Relaxed structures from a DFT study of a Mo vacancy near the interface of h-BN on monolayer MoS2

They can include metastable forms and reference structures, such as a clean host or a free molecule. Learned potentials proposed many of the starting structures, and made any amorphous part.

A periodic cell (B126Mo25N126S52, charge +2), relaxed in r2SCAN+rVV10:
329
Lattice="11.4384 0 0 0 19.8119 0 0 0 16.3476" pbc="T T T"
S 1.78 0.526 1.515
S 10.132 1.282 1.502
S 7.049 2.056 1.498
S 3.982 2.814 1.497
S 0.908 3.502 1.489
S 9.257 4.329 1.493
S 6.189 5.127 1.495
S 3.116 5.883 1.464
S 0.044 6.519 1.495
S 8.424 7.422 1.521
S 5.33 8.185 1.494
S 4.401 11.251 1.532
S 6.593 13.534 1.539
S 0.444 15.043 1.537
S 8.799 15.811 1.53
S 5.723 16.562 1.529
S 2.648 17.315 1.53
S 11.011 18.075 1.521
S 7.928 18.837 1.513
S 4.851 19.591 1.515
S 10.487 9.743 1.573
S 7.433 10.5 1.554
S 1.296 11.993 1.571
S 9.663 12.766 1.554
S 3.511 14.282 1.555
S 1.894 8.874 2.054
Mo 7.489 3.837 3.045
Mo 4.414 4.603 3.042
Mo 1.316 5.309 2.988
Mo 0.016 0.036 3.074
Mo 8.373 0.799 3.064
Mo 5.295 1.559 3.063
Mo 2.235 2.301 3.069
Mo 10.574 3.055 3.055
Mo 9.715 6.08 3.08
Mo 6.644 6.904 3.062
Mo 3.666 7.58 3.061
Mo 8.793 9.242 3.062
Mo 5.676 9.949 3.1
Mo 2.697 10.856 3.118
Mo 7.896 12.278 3.106
Mo 4.846 13.021 3.111
Mo 1.743 13.777 3.116
Mo 10.118 14.563 3.094
Mo 7.041 15.307 3.094
Mo 3.968 16.061 3.096
Mo 0.886 16.819 3.09
Mo 9.247 17.585 3.08
Mo 6.173 18.339 3.079
Mo 3.095 19.09 3.082
Mo 10.94 11.519 3.166
S 1.919 8.813 4.143
S 1.777 0.543 4.635
S 10.13 1.3 4.627
S 7.052 2.071 4.616
S 3.989 2.834 4.621
S 0.894 3.582 4.608
S 9.236 4.309 4.61
S 6.182 5.113 4.602
S 3.088 5.864 4.595
S 11.414 6.578 4.573
S 8.414 7.416 4.614
S 7.458 10.473 4.643
S 8.801 15.83 4.65
S 2.647 17.33 4.649
S 11.005 18.091 4.641
S 7.931 18.854 4.636
S 4.857 19.609 4.634
S 5.32 8.149 4.654
S 10.504 9.816 4.662
S 4.419 11.242 4.693
S 1.319 12.005 4.7
S 9.636 12.829 4.671
S 6.596 13.546 4.669
S 3.52 14.297 4.661
S 0.431 15.064 4.662
S 5.728 16.58 4.651
N 8.718 0.126 7.947
N 6.267 0.597 7.944
N 3.816 1.069 7.938
B 4.088 2.484 7.942
N 5.451 2.956 7.938
B 5.723 4.37 7.941
B 3.27 4.842 7.941
N 4.633 5.314 7.915
N 2.181 5.786 7.947
B 4.906 6.728 7.91
B 2.453 7.199 7.911
N 6.268 7.2 7.922
B 0.001 7.672 7.948
N 3.816 7.673 7.887
N 1.364 8.145 7.895
B 6.54 8.616 7.933
B 4.089 9.088 7.908
N 7.901 9.088 7.945
B 1.636 9.561 7.915
N 5.45 9.561 7.923
N 2.999 10.033 7.909
B 10.624 10.03 7.941
N 0.547 10.503 7.936
N 9.534 10.976 7.948
B 10.624 16.636 7.948
N 0.548 17.106 7.948
N 9.534 17.579 7.936
B 0.821 18.522 7.946
B 9.807 18.994 7.939
N 11.17 19.466 7.937
B 4.905 0.124 7.952
B 2.454 0.597 7.952
B 0.003 1.07 7.97
N 1.365 1.542 7.968
B 8.991 1.541 7.978
B 6.54 2.011 7.953
N 10.353 2.013 7.997
N 7.902 2.484 7.979
B 1.637 2.956 7.982
N 2.998 3.428 7.954
B 10.624 3.427 8.019
N 0.548 3.9 8.01
B 8.174 3.898 7.998
N 9.536 4.371 8.025
N 7.085 4.842 7.968
B 0.82 5.314 7.988
B 9.807 5.785 8.01
B 7.357 6.256 7.964
N 11.169 6.258 7.993
N 8.718 6.728 7.988
B 8.991 8.143 7.965
N 10.352 8.615 7.953
B 8.172 10.504 7.961
B 5.722 10.977 7.982
B 3.272 11.448 7.981
N 7.083 11.448 7.99
B 0.82 11.919 7.97
N 4.633 11.919 8.018
N 2.182 12.39 7.999
B 9.806 12.392 7.972
B 7.355 12.864 8.025
N 11.169 12.862 7.969
N 8.717 13.334 8.001
B 2.455 13.806 8.034
B 0.004 14.278 7.981
N 1.365 14.748 8.006
B 8.989 14.75 7.994
N 10.351 15.22 7.962
N 7.899 15.692 8.009
B 1.638 16.163 7.995
N 2.999 16.634 8.021
B 8.172 17.107 7.974
B 5.721 17.578 8.007
B 3.271 18.049 7.987
N 7.083 18.05 7.973
N 4.632 18.521 7.981
N 2.182 18.993 7.953
B 7.356 19.465 7.954
B 4.905 13.335 8.064
N 6.266 13.805 8.067
N 3.816 14.276 8.075
B 6.538 15.221 8.052
B 4.088 15.692 8.059
N 5.449 16.163 8.056
N 4.892 0.15 11.243
B 8.705 0.15 11.245
N 2.441 0.621 11.241
B 6.254 0.622 11.242
B 3.803 1.093 11.24
N 11.428 1.093 11.24
B 1.352 1.565 11.238
N 8.977 1.565 11.239
N 6.526 2.037 11.237
B 10.339 2.037 11.238
N 4.075 2.508 11.235
B 7.888 2.508 11.237
N 1.624 2.98 11.235
B 5.437 2.98 11.235
B 2.986 3.451 11.235
N 10.611 3.452 11.236
B 0.535 3.923 11.236
N 8.16 3.924 11.236
N 5.709 4.395 11.235
B 9.522 4.395 11.237
N 3.258 4.867 11.237
B 7.071 4.867 11.237
N 0.807 5.339 11.24
B 4.62 5.338 11.239
B 2.169 5.81 11.241
N 9.794 5.811 11.242
N 7.343 6.282 11.243
B 11.156 6.282 11.244
N 4.892 6.754 11.245
B 8.705 6.754 11.245
N 2.441 7.226 11.248
B 6.254 7.225 11.248
B 2.169 19.018 11.249
N 9.794 19.018 11.249
N 7.343 19.49 11.247
B 11.156 19.49 11.247
B 3.803 7.697 11.251
N 11.429 7.698 11.251
B 1.351 8.169 11.254
N 8.978 8.169 11.254
N 6.526 8.641 11.256
B 10.339 8.64 11.256
N 4.075 9.112 11.261
B 7.888 9.112 11.26
N 1.624 9.584 11.264
B 5.437 9.584 11.264
B 2.986 10.056 11.267
N 10.612 10.056 11.265
B 0.535 10.528 11.268
N 8.161 10.528 11.269
N 5.71 10.999 11.272
B 9.522 11 11.271
N 3.258 11.471 11.274
B 7.071 11.471 11.272
N 0.807 11.943 11.275
B 4.62 11.943 11.274
B 2.169 12.415 11.275
N 9.795 12.414 11.275
N 7.344 12.886 11.275
B 11.156 12.886 11.275
N 4.892 13.358 11.275
B 8.705 13.358 11.274
N 2.441 13.829 11.275
B 6.254 13.83 11.274
B 3.803 14.302 11.273
N 11.428 14.301 11.274
B 1.352 14.773 11.272
N 8.978 14.773 11.271
N 6.527 15.245 11.27
B 10.339 15.245 11.27
N 4.075 15.716 11.267
B 7.888 15.717 11.268
N 1.624 16.188 11.265
B 5.437 16.188 11.265
B 2.986 16.66 11.262
N 10.611 16.66 11.263
B 0.535 17.132 11.26
N 8.16 17.132 11.261
N 5.709 17.603 11.257
B 9.522 17.603 11.258
N 3.258 18.075 11.254
B 7.071 18.075 11.255
N 0.807 18.547 11.251
B 4.62 18.547 11.251
N 9.529 4.374 14.441
B 4.898 0.128 14.534
N 8.711 0.13 14.543
B 2.447 0.6 14.532
N 6.26 0.6 14.538
N 3.809 1.072 14.539
B 11.435 1.073 14.514
N 1.358 1.545 14.51
B 8.984 1.544 14.501
B 6.534 2.015 14.519
N 10.346 2.017 14.481
B 4.081 2.486 14.527
N 7.895 2.487 14.49
B 1.63 2.959 14.488
N 5.444 2.959 14.529
N 2.991 3.431 14.512
B 10.618 3.43 14.451
N 0.541 3.903 14.458
B 8.167 3.901 14.468
B 5.716 4.373 14.522
B 3.264 4.844 14.523
N 7.078 4.845 14.496
B 0.813 5.316 14.483
N 4.626 5.316 14.548
N 2.173 5.789 14.523
B 9.799 5.788 14.467
B 7.35 6.259 14.516
N 11.161 6.261 14.489
N 8.711 6.732 14.501
B 8.983 8.146 14.544
N 4.626 11.922 14.539
B 7.348 12.866 14.527
B 4.898 13.338 14.492
B 2.448 13.809 14.522
N 6.259 13.808 14.484
N 3.809 14.279 14.478
N 1.359 14.751 14.539
B 6.531 15.224 14.487
B 4.081 15.695 14.476
N 7.893 15.695 14.525
B 1.631 16.167 14.534
N 5.442 16.166 14.473
N 2.992 16.637 14.502
B 8.165 17.11 14.545
B 5.715 17.581 14.505
B 3.264 18.053 14.52
N 7.076 18.053 14.533
N 4.625 18.524 14.519
N 2.175 18.997 14.545
B 7.349 19.468 14.538
B 4.899 6.73 14.572
B 2.446 7.202 14.579
N 6.261 7.203 14.568
N 3.808 7.675 14.608
B 11.433 7.675 14.556
N 1.357 8.146 14.613
B 6.533 8.618 14.576
N 10.345 8.618 14.57
B 4.082 9.091 14.611
N 7.894 9.09 14.572
B 1.628 9.563 14.618
N 5.443 9.563 14.596
N 2.992 10.034 14.631
B 10.616 10.034 14.596
N 0.54 10.506 14.612
B 8.166 10.507 14.572
B 5.715 10.979 14.559
N 9.527 10.978 14.591
B 3.264 11.451 14.575
N 7.076 11.451 14.554
B 0.813 11.922 14.588
N 2.175 12.393 14.565
B 9.8 12.394 14.58
N 11.162 12.865 14.588
N 8.71 13.337 14.557
B 11.435 14.281 14.568
B 8.982 14.753 14.552
N 10.345 15.223 14.577
B 10.617 16.639 14.576
N 0.541 17.11 14.57
N 9.527 17.582 14.58
B 0.813 18.526 14.559
B 9.801 18.998 14.561
N 11.162 19.47 14.559

A periodic cell (B126Mo25N126S52, charge +2), relaxed in r2SCAN+rVV10:
329
Lattice="11.4384 0 0 0 19.8119 0 0 0 16.3476" pbc="T T T"
S 4.839 0.407 1.523
S 1.771 1.16 1.522
S 10.126 1.939 1.529
S 7.028 2.683 1.513
S 3.967 3.455 1.531
S 0.898 4.196 1.505
S 9.228 4.949 1.48
S 6.15 5.732 1.514
S 8.358 8.024 1.468
S 5.265 8.813 1.532
S 10.446 10.383 1.499
S 7.416 11.135 1.508
S 4.418 11.883 1.542
S 1.303 12.593 1.542
S 9.659 13.405 1.514
S 6.585 14.165 1.525
S 3.511 14.901 1.534
S 0.447 15.66 1.52
S 8.793 16.44 1.518
S 5.713 17.188 1.527
S 2.643 17.937 1.526
S 11.004 18.703 1.521
S 7.917 19.469 1.519
S 3.091 6.527 1.551
S 2.234 9.617 1.592
S 0.111 7.568 2.022
Mo 9.557 6.685 3.049
Mo 8.778 9.87 3
Mo 0.01 0.665 3.08
Mo 8.355 1.432 3.076
Mo 5.28 2.182 3.081
Mo 2.208 2.932 3.087
Mo 10.571 3.74 3.073
Mo 7.474 4.461 3.066
Mo 4.411 5.239 3.093
Mo 1.409 5.87 3.092
Mo 6.614 7.524 3.056
Mo 5.718 10.587 3.094
Mo 2.679 11.34 3.079
Mo 10.944 12.132 3.099
Mo 7.901 12.895 3.077
Mo 4.84 13.653 3.101
Mo 1.752 14.385 3.089
Mo 10.116 15.178 3.072
Mo 7.039 15.93 3.084
Mo 3.957 16.676 3.089
Mo 0.882 17.434 3.081
Mo 9.24 18.208 3.078
Mo 6.16 18.962 3.082
Mo 3.084 19.711 3.084
Mo 3.568 8.319 3.16
S 0.057 7.584 4.111
S 4.842 0.409 4.642
S 1.767 1.157 4.646
S 10.121 1.944 4.624
S 7.036 2.693 4.636
S 3.971 3.446 4.642
S 9.229 4.969 4.642
S 6.177 5.746 4.628
S 8.383 8.048 4.596
S 10.546 10.395 4.578
S 7.501 11.101 4.627
S 1.306 12.592 4.636
S 9.652 13.426 4.633
S 6.602 14.162 4.65
S 0.435 15.662 4.64
S 8.8 16.44 4.638
S 5.719 17.191 4.644
S 2.638 17.939 4.644
S 11 18.704 4.638
S 7.92 19.473 4.638
S 0.884 4.188 4.667
S 3.089 6.489 4.681
S 5.361 8.789 4.656
S 2.321 9.548 4.662
S 4.414 11.866 4.658
S 3.506 14.908 4.653
N 5.452 2.768 7.942
B 5.724 4.182 7.93
N 7.086 4.654 7.923
N 4.634 5.127 7.923
N 2.183 5.598 7.938
B 9.809 5.597 7.929
B 7.357 6.07 7.926
N 11.171 6.069 7.899
B 4.907 6.542 7.94
N 8.72 6.542 7.912
B 2.457 7.013 7.931
N 6.269 7.015 7.939
B 0.005 7.485 7.896
N 3.818 7.486 7.949
N 1.367 7.957 7.901
B 8.991 7.958 7.92
N 10.354 8.429 7.887
B 1.639 9.373 7.934
B 10.627 9.846 7.914
N 0.55 10.316 7.923
N 9.536 10.788 7.944
B 0.823 11.732 7.945
B 9.809 12.204 7.948
N 11.171 12.674 7.928
B 0.006 14.091 7.93
N 1.368 14.561 7.938
N 10.354 15.034 7.925
B 10.627 16.45 7.95
B 2.456 0.41 8.017
N 6.27 0.41 7.963
N 3.817 0.882 7.985
B 8.994 1.353 8.021
B 6.542 1.824 7.965
B 4.09 2.296 7.973
N 7.904 2.296 7.985
B 1.639 2.767 8.025
N 2.999 3.24 7.983
B 10.627 3.238 8.02
N 0.549 3.712 8.015
B 8.175 3.71 7.964
N 9.537 4.183 7.97
B 3.273 4.653 7.952
B 0.822 5.124 7.955
B 6.541 8.43 7.979
B 4.092 8.9 7.989
N 7.903 8.901 7.96
N 5.453 9.373 8.019
N 3.001 9.844 7.983
B 8.175 10.317 7.981
B 5.724 10.788 8.043
B 3.274 11.261 8.012
N 7.086 11.259 8.028
N 2.185 12.202 7.981
B 7.358 12.676 8.016
B 4.907 13.146 8.038
N 8.719 13.146 7.97
B 2.457 13.618 7.979
N 6.269 13.617 8.03
N 3.818 14.088 8.006
B 8.992 14.562 7.955
B 6.541 15.033 7.993
B 4.09 15.505 7.982
N 7.903 15.505 7.963
B 1.64 15.977 7.952
N 5.452 15.976 7.975
N 3.001 16.448 7.96
N 0.55 16.921 7.956
B 8.176 16.921 7.963
B 5.724 17.392 7.962
N 9.538 17.393 7.967
B 3.273 17.864 7.972
N 7.087 17.864 7.96
B 0.823 18.337 8
N 4.635 18.335 7.959
N 2.184 18.808 7.999
B 9.811 18.808 8.007
B 7.36 19.279 7.977
N 11.172 19.28 8.033
B 4.907 19.75 7.968
N 8.721 19.751 8.008
B 0.005 0.882 8.055
N 1.367 1.354 8.051
N 10.354 1.825 8.052
N 4.635 11.73 8.052
N 8.164 3.731 11.25
N 7.347 6.089 11.25
B 8.709 6.561 11.25
N 8.981 7.976 11.249
B 9.525 10.807 11.25
N 9.797 12.221 11.25
N 2.444 0.428 11.257
B 6.257 0.428 11.254
B 3.806 0.9 11.256
N 11.432 0.9 11.255
B 1.355 1.372 11.256
N 8.98 1.372 11.252
N 6.529 1.844 11.253
B 10.342 1.843 11.253
N 4.078 2.316 11.256
B 7.891 2.315 11.251
N 1.627 2.788 11.257
B 5.44 2.787 11.254
B 2.989 3.259 11.257
N 10.615 3.259 11.253
B 0.538 3.73 11.255
N 5.713 4.203 11.253
B 9.525 4.202 11.252
N 3.261 4.675 11.256
B 7.074 4.674 11.251
N 0.81 5.146 11.255
B 4.623 5.146 11.255
B 2.172 5.618 11.256
N 9.798 5.618 11.252
B 11.16 6.089 11.253
N 4.896 6.561 11.254
N 2.444 7.033 11.257
B 6.257 7.033 11.252
B 3.806 7.505 11.255
N 11.432 7.505 11.253
B 1.355 7.977 11.256
N 6.53 8.448 11.251
B 10.343 8.448 11.251
N 4.078 8.92 11.253
B 7.891 8.92 11.25
N 1.627 9.391 11.257
B 5.441 9.392 11.252
B 2.989 9.864 11.256
N 10.615 9.863 11.252
B 0.538 10.335 11.255
N 8.164 10.335 11.25
N 5.713 10.806 11.253
N 3.261 11.278 11.257
B 7.074 11.279 11.252
N 0.81 11.75 11.255
B 4.623 11.75 11.255
B 2.172 12.222 11.256
N 7.347 12.693 11.252
B 11.159 12.694 11.252
N 4.895 13.165 11.256
B 8.708 13.165 11.251
N 2.444 13.636 11.257
B 6.257 13.637 11.254
B 3.806 14.109 11.257
N 11.431 14.108 11.254
B 1.355 14.58 11.256
N 8.98 14.58 11.252
N 6.529 15.052 11.254
B 10.342 15.052 11.253
N 4.078 15.523 11.257
B 7.891 15.524 11.253
N 1.627 15.995 11.256
B 5.44 15.995 11.256
B 2.989 16.467 11.257
N 10.614 16.467 11.254
B 0.538 16.939 11.255
N 8.163 16.939 11.254
N 5.712 17.41 11.256
B 9.525 17.41 11.254
N 3.261 17.882 11.257
B 7.074 17.882 11.255
N 0.81 18.353 11.256
B 4.623 18.354 11.256
B 2.172 18.825 11.256
N 9.797 18.825 11.254
N 7.346 19.297 11.254
B 11.159 19.297 11.255
N 4.895 19.769 11.256
B 8.708 19.769 11.253
B 2.449 0.406 14.498
N 6.263 0.406 14.546
N 3.81 0.878 14.53
B 11.437 0.878 14.455
B 8.986 1.349 14.481
N 1.36 1.35 14.464
B 6.535 1.82 14.54
N 10.347 1.821 14.451
B 4.083 2.292 14.541
N 7.897 2.292 14.514
B 1.632 2.763 14.494
N 2.993 3.236 14.536
B 10.619 3.234 14.484
N 0.542 3.708 14.505
B 8.168 3.706 14.529
N 9.53 4.179 14.519
B 6.534 8.425 14.519
B 4.084 8.897 14.53
N 7.896 8.898 14.524
N 5.445 9.369 14.493
N 2.994 9.84 14.536
B 8.166 10.313 14.507
B 5.717 10.785 14.464
B 3.267 11.256 14.506
N 7.078 11.255 14.464
N 4.628 11.727 14.465
N 2.178 12.198 14.534
B 7.35 12.671 14.483
B 4.9 13.142 14.478
N 8.712 13.142 14.528
B 2.45 13.614 14.537
N 6.261 13.613 14.48
N 3.811 14.085 14.513
B 8.985 14.558 14.549
B 6.534 15.029 14.518
B 4.084 15.501 14.535
N 7.895 15.501 14.544
N 5.445 15.972 14.539
B 8.169 16.917 14.545
N 9.531 17.389 14.541
B 3.266 17.86 14.543
B 0.816 18.332 14.512
N 2.177 18.804 14.516
B 9.804 18.803 14.5
B 7.353 19.275 14.531
N 11.165 19.276 14.476
B 4.901 19.746 14.545
N 8.714 19.747 14.497
N 5.445 2.764 14.565
B 5.717 4.178 14.574
B 3.266 4.649 14.568
N 7.079 4.651 14.57
B 0.815 5.121 14.562
N 4.627 5.123 14.59
N 2.176 5.594 14.585
B 9.801 5.592 14.564
B 7.35 6.066 14.565
N 11.164 6.065 14.605
B 4.9 6.538 14.572
N 8.713 6.538 14.576
B 2.45 7.009 14.592
N 6.262 7.011 14.559
N 3.811 7.482 14.572
B 11.436 7.482 14.609
N 1.36 7.953 14.618
B 8.984 7.954 14.567
N 10.346 8.425 14.604
B 1.632 9.37 14.581
B 10.62 9.841 14.582
N 0.543 10.312 14.582
N 9.529 10.784 14.55
B 0.816 11.728 14.564
B 9.802 12.201 14.55
N 11.164 12.67 14.577
B 11.437 14.087 14.577
N 1.361 14.557 14.574
N 10.347 15.03 14.58
B 1.633 15.973 14.562
N 2.994 16.444 14.557
B 10.62 16.446 14.558
N 0.543 16.917 14.555
B 5.718 17.388 14.551
N 7.08 17.86 14.55
N 4.628 18.331 14.556

A periodic cell (B126Mo25N126S52, charge +3, net moment 1 μB), relaxed in r2SCAN+rVV10:
329
Lattice="11.4384 0 0 0 19.8119 0 0 0 16.3476" pbc="T T T"
S 4.731 0.26 1.522
S 1.655 1.015 1.522
S 10.006 1.773 1.52
S 6.924 2.543 1.522
S 3.854 3.311 1.52
S 0.767 4.046 1.52
S 9.12 4.809 1.52
S 6.044 5.594 1.519
S 2.956 6.37 1.527
S 8.273 7.881 1.528
S 5.19 8.64 1.518
S 7.361 10.942 1.518
S 4.301 11.696 1.52
S 1.2 12.433 1.529
S 9.553 13.233 1.52
S 6.485 13.989 1.521
S 3.401 14.743 1.521
S 0.333 15.501 1.52
S 8.691 16.271 1.522
S 5.609 17.03 1.523
S 2.532 17.786 1.522
S 10.892 18.545 1.522
S 7.809 19.311 1.522
S 11.326 7.102 1.563
S 2.097 9.404 1.561
S 10.441 10.174 1.562
Mo 11.331 0.511 3.08
Mo 8.248 1.275 3.08
Mo 5.168 2.04 3.08
Mo 2.1 2.793 3.08
Mo 10.445 3.547 3.08
Mo 7.355 4.322 3.08
Mo 4.283 5.094 3.079
Mo 1.187 5.819 3.079
Mo 9.579 6.571 3.08
Mo 6.503 7.365 3.079
Mo 3.433 8.157 3.079
Mo 8.681 9.688 3.08
Mo 5.61 10.418 3.079
Mo 2.557 11.171 3.079
Mo 10.85 11.953 3.08
Mo 7.8 12.717 3.08
Mo 4.726 13.479 3.08
Mo 1.644 14.222 3.08
Mo 10.012 15.004 3.08
Mo 6.931 15.762 3.08
Mo 3.849 16.517 3.08
Mo 0.773 17.276 3.08
Mo 9.131 18.044 3.08
Mo 6.051 18.805 3.08
Mo 2.973 19.562 3.08
S 4.731 0.26 4.637
S 1.655 1.016 4.638
S 10.006 1.773 4.64
S 6.924 2.543 4.638
S 3.854 3.312 4.639
S 0.767 4.046 4.639
S 9.12 4.809 4.639
S 6.044 5.594 4.64
S 2.956 6.371 4.631
S 11.326 7.102 4.597
S 8.273 7.881 4.631
S 5.189 8.64 4.641
S 2.095 9.404 4.596
S 10.439 10.175 4.599
S 7.361 10.942 4.641
S 4.301 11.696 4.638
S 1.2 12.433 4.63
S 9.553 13.233 4.64
S 6.485 13.989 4.639
S 3.402 14.743 4.638
S 0.333 15.501 4.639
S 8.691 16.271 4.638
S 5.609 17.03 4.637
S 2.532 17.786 4.638
S 10.892 18.545 4.637
S 7.809 19.311 4.638
B 5.738 4.258 7.94
N 7.101 4.73 7.937
N 4.649 5.202 7.93
B 7.373 6.145 7.932
B 4.921 6.617 7.927
N 8.735 6.617 7.934
B 2.47 7.089 7.938
N 6.284 7.09 7.921
B 0.019 7.562 7.931
N 3.832 7.562 7.927
N 1.381 8.033 7.925
B 9.007 8.033 7.936
N 10.368 8.505 7.922
B 1.653 9.448 7.929
N 3.016 9.921 7.946
B 10.641 9.92 7.926
N 0.564 10.392 7.924
N 9.551 10.864 7.94
B 0.837 11.807 7.941
N 11.185 12.751 7.933
B 0.02 14.167 7.935
N 1.382 14.637 7.94
N 10.368 15.109 7.933
B 1.654 16.053 7.944
B 10.641 16.525 7.938
N 0.565 16.997 7.935
B 4.921 0.015 7.963
N 8.735 0.015 7.989
B 2.47 0.487 8.004
N 6.284 0.486 7.958
B 0.02 0.958 8.039
N 3.832 0.958 7.983
N 1.381 1.43 8.044
B 9.008 1.429 8.013
B 6.556 1.901 7.966
N 10.369 1.901 8.05
B 4.104 2.373 7.981
N 7.918 2.372 7.989
B 1.653 2.844 8.036
N 5.466 2.844 7.954
N 3.014 3.316 8.001
B 10.641 3.315 8.037
N 0.564 3.788 8.038
B 8.19 3.786 7.98
N 9.552 4.259 8.002
B 3.287 4.73 7.968
B 0.837 5.201 7.988
N 2.197 5.674 7.963
B 9.823 5.673 7.964
N 11.185 6.145 7.951
B 6.556 8.505 7.955
B 4.106 8.976 7.953
N 7.917 8.977 7.952
N 5.467 9.449 7.979
B 8.188 10.393 7.975
B 5.739 10.864 8.021
B 3.289 11.336 7.987
N 7.1 11.336 8.024
N 4.65 11.807 8.034
N 2.199 12.278 7.969
B 9.823 12.281 7.955
B 7.372 12.751 8.029
B 4.922 13.223 8.042
N 8.733 13.223 7.989
B 2.471 13.694 7.979
N 6.283 13.694 8.05
N 3.833 14.165 8.015
B 9.006 14.638 7.972
B 6.555 15.109 8.016
B 4.105 15.58 7.994
N 7.916 15.581 7.985
N 5.466 16.052 7.998
N 3.016 16.524 7.959
B 8.189 16.996 7.964
B 5.738 17.467 7.969
N 9.552 17.468 7.95
B 3.287 17.94 7.963
N 7.1 17.939 7.96
B 0.837 18.413 7.972
N 4.649 18.411 7.957
N 2.198 18.884 7.977
B 9.825 18.884 7.981
B 7.373 19.355 7.966
N 11.186 19.356 8.002
N 2.519 0.42 11.254
B 6.331 0.42 11.254
N 0.068 0.892 11.253
B 3.88 0.892 11.254
B 1.429 1.364 11.253
N 9.055 1.364 11.253
N 6.604 1.836 11.254
B 10.417 1.835 11.253
N 4.153 2.308 11.254
B 7.965 2.307 11.254
N 1.702 2.78 11.253
B 5.514 2.779 11.254
B 3.063 3.251 11.254
N 10.689 3.251 11.253
B 0.613 3.723 11.253
N 8.238 3.723 11.253
N 5.787 4.194 11.253
B 9.6 4.194 11.254
N 3.336 4.667 11.254
B 7.149 4.666 11.253
N 0.885 5.138 11.253
B 4.698 5.138 11.253
B 2.247 5.61 11.253
N 9.872 5.61 11.254
N 7.421 6.081 11.253
B 11.234 6.082 11.253
N 4.97 6.553 11.253
B 8.783 6.553 11.253
N 2.519 7.025 11.253
B 6.332 7.025 11.253
N 0.068 7.497 11.253
B 3.881 7.497 11.253
B 1.429 7.969 11.253
N 9.055 7.968 11.253
N 6.604 8.44 11.253
B 10.417 8.44 11.253
N 4.153 8.912 11.253
B 7.966 8.912 11.253
N 1.702 9.383 11.254
B 5.515 9.384 11.253
B 3.063 9.855 11.253
N 10.689 9.855 11.253
B 0.612 10.327 11.253
N 8.238 10.327 11.254
N 5.787 10.798 11.253
B 9.599 10.799 11.253
N 3.335 11.27 11.253
B 7.148 11.27 11.254
N 0.884 11.742 11.253
B 4.697 11.742 11.253
B 2.246 12.214 11.253
N 9.872 12.214 11.253
N 7.421 12.685 11.254
B 11.233 12.685 11.253
N 4.969 13.157 11.253
B 8.782 13.157 11.253
N 2.518 13.629 11.253
B 6.331 13.629 11.254
N 0.067 14.1 11.253
B 3.88 14.1 11.253
B 1.429 14.572 11.253
N 9.055 14.572 11.254
N 6.604 15.044 11.254
B 10.416 15.044 11.253
N 4.153 15.516 11.253
B 7.966 15.515 11.254
N 1.701 15.987 11.253
B 5.514 15.987 11.253
B 3.063 16.459 11.253
N 10.689 16.459 11.253
B 0.612 16.93 11.253
N 8.238 16.931 11.254
N 5.787 17.402 11.254
B 9.6 17.402 11.254
N 3.336 17.874 11.253
B 7.148 17.874 11.254
N 0.885 18.345 11.253
B 4.697 18.345 11.253
B 2.246 18.817 11.253
N 9.872 18.817 11.253
N 7.421 19.289 11.254
B 11.234 19.289 11.253
N 4.97 19.761 11.254
B 8.782 19.76 11.254
B 4.917 0.013 14.544
N 8.731 0.014 14.517
B 2.465 0.486 14.503
N 6.279 0.485 14.549
B 0.015 0.957 14.468
N 3.827 0.957 14.525
N 1.376 1.429 14.463
B 9.003 1.428 14.493
B 6.552 1.899 14.541
N 10.364 1.9 14.457
B 4.099 2.372 14.527
N 7.914 2.371 14.517
B 1.649 2.843 14.472
N 3.009 3.315 14.506
B 10.636 3.314 14.469
N 0.559 3.787 14.469
B 8.185 3.785 14.527
N 9.547 4.257 14.505
B 3.282 4.729 14.539
B 0.832 5.2 14.519
N 2.192 5.673 14.544
B 9.818 5.671 14.543
N 5.462 9.448 14.527
B 8.183 10.391 14.531
B 5.734 10.863 14.485
B 3.284 11.335 14.519
N 7.095 11.335 14.483
N 4.645 11.806 14.472
N 2.194 12.277 14.537
B 7.367 12.75 14.479
B 4.917 13.221 14.464
N 8.728 13.221 14.518
B 2.467 13.693 14.528
N 6.278 13.692 14.458
N 3.828 14.164 14.491
B 9.001 14.637 14.536
B 6.55 15.108 14.492
B 4.1 15.579 14.513
N 7.912 15.579 14.523
N 5.461 16.05 14.51
N 3.011 16.523 14.548
B 8.185 16.995 14.543
B 5.734 17.466 14.538
B 3.283 17.939 14.544
N 7.096 17.938 14.547
B 0.832 18.411 14.534
N 4.644 18.41 14.55
N 2.193 18.883 14.53
B 9.82 18.883 14.525
B 7.369 19.354 14.54
N 11.181 19.355 14.505
N 5.461 2.843 14.553
B 5.734 4.257 14.567
N 7.096 4.729 14.569
N 4.644 5.201 14.577
B 7.368 6.144 14.575
N 11.18 6.144 14.556
B 4.917 6.616 14.58
N 8.73 6.616 14.572
B 2.465 7.088 14.569
N 6.279 7.089 14.585
B 0.015 7.561 14.576
N 3.827 7.561 14.579
N 1.376 8.032 14.582
B 9.002 8.032 14.571
B 6.551 8.504 14.552
N 10.364 8.504 14.584
B 4.101 8.975 14.554
N 7.912 8.976 14.555
B 1.648 9.447 14.577
N 3.011 9.919 14.561
B 10.636 9.919 14.581
N 0.56 10.391 14.583
N 9.546 10.863 14.567
B 0.832 11.806 14.565
B 9.818 12.28 14.552
N 11.18 12.749 14.574
B 0.015 14.165 14.572
N 1.377 14.636 14.566
N 10.363 15.108 14.575
B 1.649 16.052 14.563
B 10.636 16.524 14.569
N 0.56 16.996 14.572
N 9.547 17.467 14.556
